Relaxed crystal structures

Ni3Sn (P63/mmc), relaxed in OFR2:
{"group": "P6_3/mmc", "cell": {"a": 5.234, "c": 4.197}, "sites": [["Ni", "6h", 0.8406, 0.6812, 0.25], ["Sn", "2c", "1/3", "2/3", 0.25]]}

Cu3Si (P63/mmc), relaxed in r2SCAN:
{"group": "P6_3/mmc", "cell": {"a": 5.119, "c": 4.103}, "sites": [["Cu", "6h", 0.8323, 0.6646, 0.25], ["Si", "2c", "1/3", "2/3", 0.25]]}

CdIn3 (P63/mmc), relaxed in r2SCAN:
{"group": "P6_3/mmc", "cell": {"a": 6.476, "c": 5.628}, "sites": [["Cd", "2c", "1/3", "2/3", 0.25], ["In", "6h", 0.8326, 0.6652, 0.25]]}
